Relaxed structures: R-3m PdCoO2(0001) on Fm-3m Cs2PtCl6(110)

11 cells of PdCoO2(0001) on 1 of Cs2PtCl6(110), with [41-50] along [1-10]; the film is strained by +1.4% and −4.9% in the plane and +0.9% along its normal. The learned potential PET-MAD placed the film on the substrate, for up to three pairs of terminations. DFT then relaxed up to 6 Å on each side of the interface, with the rest of the substrate held and the rest of the film rigid, and the same atoms of each slab alone.

The interface (36 Cl, 22 Co, 12 Cs, 44 O, 22 Pd and 6 Pt atoms), relaxed in r2SCAN+rVV10:
142
Lattice="7.1792 0 0 0 10.153 0 0 0 48" pbc="T T F"
Cl 1.934 5.071 7.448
Cl 5.24 5.074 7.443
Cs 0.004 2.634 9.106
Cl 3.589 2.735 9.086
Pt 3.588 5.075 9.087
Cl 3.586 7.416 9.083
Cs 0 7.516 9.111
Cl 1.934 5.073 10.758
Cl 5.246 5.074 10.754
Cl 1.645 -0.001 11.002
Cl 5.535 10.151 11.003
Pt 0.001 0.001 12.67
Cl 0 2.339 12.67
Cs 3.59 2.548 12.682
Cs 3.593 7.604 12.68
Cl 0 7.816 12.673
Cl 1.654 0 14.327
Cl 5.526 0 14.327
Cl 1.936 5.077 14.61
Cl 5.243 5.077 14.61
Cs 0 2.538 16.263
Cl 3.59 2.738 16.263
Pt 3.59 5.077 16.263
Cl 3.59 7.415 16.263
Cs 0 7.615 16.263
Cl 1.936 5.077 17.917
Cl 5.243 5.077 17.917
Cl 1.654 0 18.199
Cl 5.526 0 18.199
Pt 0 0 19.853
Cl 0 2.339 19.853
Cs 3.59 2.538 19.853
Cs 3.59 7.615 19.853
Cl 0 7.814 19.853
Cl 1.654 0 21.507
Cl 5.526 0 21.507
Cl 1.936 5.077 21.789
Cl 5.243 5.077 21.789
Cs 0.002 2.526 23.402
Cl 3.586 2.737 23.45
Cs 0.008 7.632 23.407
Pt 3.59 5.08 23.456
Cl 3.596 7.422 23.455
Cl 1.916 5.094 25.135
Cl 5.264 5.073 25.132
Cl 1.674 0.004 25.325
Cl 5.554 0.007 25.312
Pt 0.019 0.033 26.926
Cs 3.554 2.568 26.92
Cs 3.638 7.61 26.955
Cl 5.466 0.026 28.465
Cl 1.715 0.083 28.512
Cl 0.591 6.981 28.644
Cl 6.469 3.508 28.68
Pd 5.821 0.265 30.715
Pd 3.247 1.267 30.672
Pd 0.605 2.189 30.657
Pd 5.24 3.083 30.69
Pd 2.603 4.015 30.673
Pd 7.133 4.849 30.686
Pd 4.507 5.843 30.663
Pd 1.84 6.78 30.67
Pd 6.556 7.634 30.663
Pd 3.894 8.579 30.666
Pd 1.3 9.639 30.71
O 5.821 0.326 32.711
O 3.215 1.251 32.729
O 0.615 2.162 32.714
O 5.137 3.087 32.709
O 2.56 4.013 32.732
O 7.135 4.949 32.706
O 4.51 5.867 32.727
O 1.937 6.774 32.699
O 6.449 7.716 32.696
O 3.863 8.625 32.728
O 1.252 9.545 32.709
Co 0.197 0.621 33.694
Co 4.76 1.548 33.699
Co 2.153 2.466 33.701
Co 6.72 3.391 33.684
Co 4.107 4.315 33.7
Co 1.504 5.24 33.692
Co 6.067 6.164 33.688
Co 3.46 7.082 33.701
Co 0.845 8.002 33.683
Co 5.414 8.928 33.694
Co 2.806 9.849 33.697
O 1.745 0.916 34.681
O 6.319 1.846 34.675
O 3.707 2.767 34.685
O 1.086 3.693 34.675
O 5.668 4.614 34.674
O 3.053 5.535 34.684
O 0.443 6.463 34.673
O 5.014 7.383 34.681
O 2.39 8.303 34.677
O 6.971 9.222 34.674
O 4.358 10.15 34.681
Pd 4.349 0.002 36.678
Pd 1.738 0.924 36.678
Pd 6.307 1.847 36.678
Pd 3.696 2.771 36.678
Pd 1.085 3.693 36.678
Pd 5.654 4.617 36.678
Pd 3.043 5.539 36.678
Pd 0.433 6.462 36.678
Pd 5.001 7.385 36.678
Pd 2.391 8.309 36.678
Pd 6.959 9.232 36.678
O 4.34 0.006 38.644
O 1.73 0.929 38.644
O 6.298 1.852 38.644
O 3.688 2.775 38.644
O 1.077 3.698 38.644
O 5.646 4.621 38.644
O 3.035 5.544 38.644
O 0.424 6.467 38.644
O 4.993 7.39 38.644
O 2.382 8.313 38.644
O 6.951 9.236 38.644
Co 5.894 0.305 39.657
Co 3.284 1.228 39.657
Co 0.673 2.151 39.657
Co 5.242 3.074 39.657
Co 2.631 3.997 39.657
Co 0.02 4.92 39.657
Co 4.589 5.843 39.657
Co 1.978 6.766 39.657
Co 6.547 7.689 39.657
Co 3.936 8.612 39.657
Co 1.326 9.535 39.657
O 0.258 0.608 40.551
O 4.827 1.531 40.551
O 2.216 2.454 40.551
O 6.785 3.377 40.551
O 4.174 4.3 40.551
O 1.564 5.223 40.551
O 6.132 6.146 40.551
O 3.522 7.069 40.551
O 0.911 7.992 40.551
O 5.48 8.915 40.551
O 2.869 9.838 40.551

The strained slab of R-3m PdCoO2(0001) alone (22 Co, 44 O and 22 Pd atoms), relaxed in r2SCAN+rVV10:
88
Lattice="7.1792 0 0 0 10.153 0 0 0 23.04" pbc="T T F"
Pd 5.873 0.315 6.574
Pd 3.263 1.238 6.574
Pd 0.652 2.161 6.574
Pd 5.221 3.084 6.574
Pd 2.61 4.007 6.574
Pd -0.001 4.93 6.574
Pd 4.568 5.853 6.574
Pd 1.957 6.776 6.574
Pd 6.526 7.699 6.574
Pd 3.915 8.622 6.574
Pd 1.305 9.545 6.574
O 5.827 0.328 8.625
O 3.216 1.251 8.625
O 0.605 2.174 8.625
O 5.174 3.097 8.625
O 2.563 4.02 8.625
O 7.132 4.943 8.625
O 4.521 5.866 8.625
O 1.911 6.789 8.625
O 6.479 7.712 8.625
O 3.869 8.635 8.625
O 1.258 9.558 8.625
Co 0.2 0.626 9.604
Co 4.768 1.549 9.604
Co 2.158 2.472 9.604
Co 6.726 3.395 9.604
Co 4.116 4.318 9.604
Co 1.505 5.241 9.604
Co 6.074 6.164 9.604
Co 3.463 7.087 9.604
Co 0.852 8.01 9.604
Co 5.421 8.933 9.604
Co 2.81 9.856 9.604
O 4.363 0.002 10.589
O 1.752 0.925 10.589
O 6.321 1.848 10.589
O 3.71 2.771 10.589
O 1.099 3.694 10.589
O 5.668 4.617 10.589
O 3.058 5.54 10.589
O 0.447 6.463 10.589
O 5.016 7.386 10.589
O 2.405 8.309 10.589
O 6.973 9.232 10.589
Pd 4.357 0.005 12.59
Pd 1.746 0.928 12.59
Pd 6.315 1.851 12.59
Pd 3.704 2.774 12.59
Pd 1.094 3.697 12.59
Pd 5.662 4.62 12.59
Pd 3.052 5.543 12.59
Pd 0.441 6.466 12.59
Pd 5.01 7.389 12.59
Pd 2.399 8.312 12.59
Pd 6.968 9.235 12.59
O 4.349 0.01 14.556
O 1.738 0.933 14.556
O 6.307 1.856 14.556
O 3.696 2.779 14.556
O 1.085 3.702 14.556
O 5.654 4.625 14.556
O 3.043 5.548 14.556
O 0.433 6.471 14.556
O 5.001 7.394 14.556
O 2.391 8.317 14.556
O 6.959 9.24 14.556
Co 5.903 0.308 15.569
Co 3.292 1.231 15.569
Co 0.681 2.154 15.569
Co 5.25 3.077 15.569
Co 2.639 4 15.569
Co 0.029 4.923 15.569
Co 4.597 5.846 15.569
Co 1.987 6.769 15.569
Co 6.555 7.692 15.569
Co 3.945 8.615 15.569
Co 1.334 9.538 15.569
O 0.267 0.611 16.464
O 4.835 1.534 16.464
O 2.225 2.457 16.464
O 6.793 3.38 16.464
O 4.183 4.303 16.464
O 1.572 5.226 16.464
O 6.141 6.149 16.464
O 3.53 7.072 16.464
O 0.92 7.995 16.464
O 5.488 8.918 16.464
O 2.877 9.841 16.464

The interface (36 Cl, 22 Co, 12 Cs, 44 O, 22 Pd and 6 Pt atoms), relaxed in r2SCAN+rVV10:
142
Lattice="7.1792 0 0 0 10.153 0 0 0 48" pbc="T T F"
Cl 1.934 5.071 7.32
Cl 5.24 5.074 7.315
Cs 0.004 2.634 8.979
Cl 3.589 2.735 8.959
Pt 3.588 5.075 8.96
Cl 3.586 7.416 8.956
Cs 0 7.516 8.983
Cl 1.934 5.073 10.63
Cl 5.246 5.074 10.626
Cl 1.645 -0.001 10.875
Cl 5.535 10.151 10.876
Pt 0.001 0.001 12.543
Cl 0 2.339 12.543
Cl 0 7.816 12.546
Cs 3.59 2.548 12.555
Cs 3.593 7.604 12.552
Cl 1.654 0 14.2
Cl 5.526 0 14.2
Cl 1.936 5.077 14.482
Cl 5.243 5.077 14.482
Cs 0 2.538 16.136
Cl 3.59 2.738 16.136
Pt 3.59 5.077 16.136
Cl 3.59 7.415 16.136
Cs 0 7.615 16.136
Cl 1.936 5.077 17.79
Cl 5.243 5.077 17.79
Cl 1.654 0 18.072
Cl 5.526 0 18.072
Pt 0 0 19.725
Cl 0 2.339 19.725
Cs 3.59 2.538 19.725
Cs 3.59 7.615 19.725
Cl 0 7.814 19.725
Cl 1.654 0 21.379
Cl 5.526 0 21.379
Cl 1.936 5.077 21.661
Cl 5.243 5.077 21.661
Cs 7.174 2.545 23.293
Cl 3.586 2.734 23.344
Pt 3.588 5.071 23.327
Cs 7.171 7.601 23.283
Cl 3.587 7.408 23.352
Cl 1.94 5.067 24.989
Cl 5.229 5.063 24.994
Cl 5.476 0.007 25.135
Cl 1.645 10.138 25.135
Cl 7.168 2.32 26.823
Cl 7.137 7.794 26.788
Pt 7.151 10.133 26.777
Cs 3.576 7.504 27.125
Cs 3.558 2.611 27.166
Cl 1.655 10.09 28.337
Cl 5.474 10.144 28.349
O 1.865 1.899 30.748
O 6.43 2.82 30.743
O 3.82 3.743 30.719
O 1.212 4.669 30.742
O 5.777 5.591 30.742
O 3.167 6.521 30.716
O 0.556 7.448 30.737
O 5.124 8.366 30.749
O 7.089 0.057 30.789
O 4.474 0.974 30.76
O 2.518 9.289 30.775
Co 2.758 4.974 31.65
Co 0.145 5.895 31.649
Co 1.457 0.36 31.679
Co 6.016 1.284 31.668
Co 3.408 2.21 31.664
Co 0.795 3.126 31.652
Co 5.363 4.047 31.654
Co 4.71 6.812 31.657
Co 2.097 7.737 31.657
Co 6.669 8.659 31.659
Co 4.07 9.587 31.676
O 3.006 0.659 32.681
O 0.395 1.585 32.674
O 4.964 2.503 32.673
O 2.353 3.428 32.663
O 6.92 4.349 32.661
O 4.307 5.267 32.664
O 1.702 6.192 32.661
O 6.269 7.114 32.665
O 3.655 8.031 32.669
O 1.044 8.955 32.675
O 5.616 9.882 32.682
Pd 0.381 1.582 34.648
Pd 4.95 2.503 34.648
Pd 2.34 3.428 34.642
Pd 6.907 4.351 34.641
Pd 4.297 5.272 34.643
Pd 1.686 6.195 34.641
Pd 6.254 7.118 34.644
Pd 3.643 8.04 34.645
Pd 1.033 8.962 34.648
Pd 2.991 0.658 34.651
Pd 5.602 9.886 34.652
O 2.981 0.66 36.647
O 0.371 1.583 36.647
O 4.939 2.506 36.647
O 2.329 3.429 36.647
O 6.897 4.352 36.647
O 4.287 5.275 36.647
O 1.676 6.198 36.647
O 6.245 7.121 36.647
O 3.634 8.044 36.647
O 1.023 8.967 36.647
O 5.592 9.89 36.647
Co 7.146 0.035 37.627
Co 4.535 0.958 37.627
Co 1.925 1.881 37.627
Co 6.493 2.804 37.627
Co 3.883 3.727 37.627
Co 1.272 4.65 37.627
Co 5.841 5.573 37.627
Co 3.23 6.496 37.627
Co 0.619 7.419 37.627
Co 5.188 8.342 37.627
Co 2.577 9.265 37.627
O 1.52 0.335 38.587
O 6.089 1.258 38.587
O 3.478 2.181 38.587
O 0.867 3.104 38.587
O 5.436 4.027 38.587
O 2.825 4.95 38.587
O 0.215 5.873 38.587
O 4.783 6.796 38.587
O 2.173 7.719 38.587
O 6.741 8.642 38.587
O 4.131 9.565 38.587
Pd 1.52 0.354 40.669
Pd 6.089 1.277 40.669
Pd 3.478 2.2 40.669
Pd 0.867 3.123 40.669
Pd 5.436 4.046 40.669
Pd 2.825 4.969 40.669
Pd 0.215 5.892 40.669
Pd 4.783 6.815 40.669
Pd 2.173 7.738 40.669
Pd 6.741 8.661 40.669
Pd 4.131 9.584 40.669

The strained slab of R-3m PdCoO2(0001) alone (22 Co, 44 O and 22 Pd atoms), relaxed in r2SCAN+rVV10:
88
Lattice="7.1792 0 0 0 10.153 0 0 0 23.04" pbc="T T F"
O 7.082 0.048 6.55
O 4.472 0.971 6.55
O 1.861 1.895 6.55
O 6.43 2.817 6.55
O 3.819 3.74 6.55
O 1.208 4.663 6.55
O 5.777 5.586 6.55
O 3.166 6.509 6.55
O 0.556 7.432 6.55
O 5.124 8.355 6.55
O 2.514 9.278 6.55
Co 1.448 0.35 7.454
Co 6.016 1.273 7.454
Co 3.406 2.196 7.454
Co 0.795 3.119 7.454
Co 5.364 4.042 7.454
Co 2.753 4.965 7.454
Co 0.142 5.888 7.454
Co 4.711 6.811 7.454
Co 2.1 7.734 7.454
Co 6.669 8.657 7.454
Co 4.058 9.58 7.454
O 3.003 0.647 8.467
O 0.392 1.57 8.468
O 4.961 2.493 8.467
O 2.35 3.416 8.467
O 6.918 4.339 8.468
O 4.308 5.262 8.467
O 1.697 6.185 8.468
O 6.266 7.108 8.467
O 3.655 8.031 8.467
O 1.045 8.954 8.467
O 5.613 9.877 8.467
Pd 2.99 0.65 10.444
Pd 0.38 1.573 10.444
Pd 4.948 2.496 10.444
Pd 2.338 3.419 10.444
Pd 6.906 4.342 10.444
Pd 4.295 5.265 10.444
Pd 1.685 6.188 10.444
Pd 6.253 7.111 10.444
Pd 3.643 8.034 10.444
Pd 1.032 8.957 10.444
Pd 5.601 9.88 10.444
O 2.982 0.652 12.443
O 0.371 1.575 12.443
O 4.94 2.498 12.443
O 2.329 3.421 12.443
O 6.898 4.344 12.443
O 4.287 5.267 12.443
O 1.676 6.19 12.443
O 6.245 7.113 12.443
O 3.634 8.036 12.443
O 1.024 8.959 12.443
O 5.592 9.882 12.443
Co 7.146 0.027 13.423
Co 4.536 0.95 13.423
Co 1.925 1.873 13.423
Co 6.494 2.796 13.423
Co 3.883 3.719 13.423
Co 1.272 4.642 13.423
Co 5.841 5.565 13.423
Co 3.23 6.488 13.423
Co 0.62 7.411 13.423
Co 5.188 8.334 13.423
Co 2.578 9.257 13.423
O 1.52 0.327 14.384
O 6.089 1.25 14.384
O 3.478 2.173 14.384
O 0.868 3.096 14.384
O 5.436 4.019 14.384
O 2.826 4.942 14.384
O 0.215 5.865 14.384
O 4.784 6.788 14.384
O 2.173 7.711 14.384
O 6.742 8.634 14.384
O 4.131 9.557 14.384
Pd 1.52 0.346 16.465
Pd 6.089 1.269 16.465
Pd 3.478 2.192 16.465
Pd 0.868 3.115 16.465
Pd 5.436 4.038 16.465
Pd 2.826 4.961 16.465
Pd 0.215 5.884 16.465
Pd 4.784 6.807 16.465
Pd 2.173 7.73 16.465
Pd 6.742 8.653 16.465
Pd 4.131 9.576 16.465
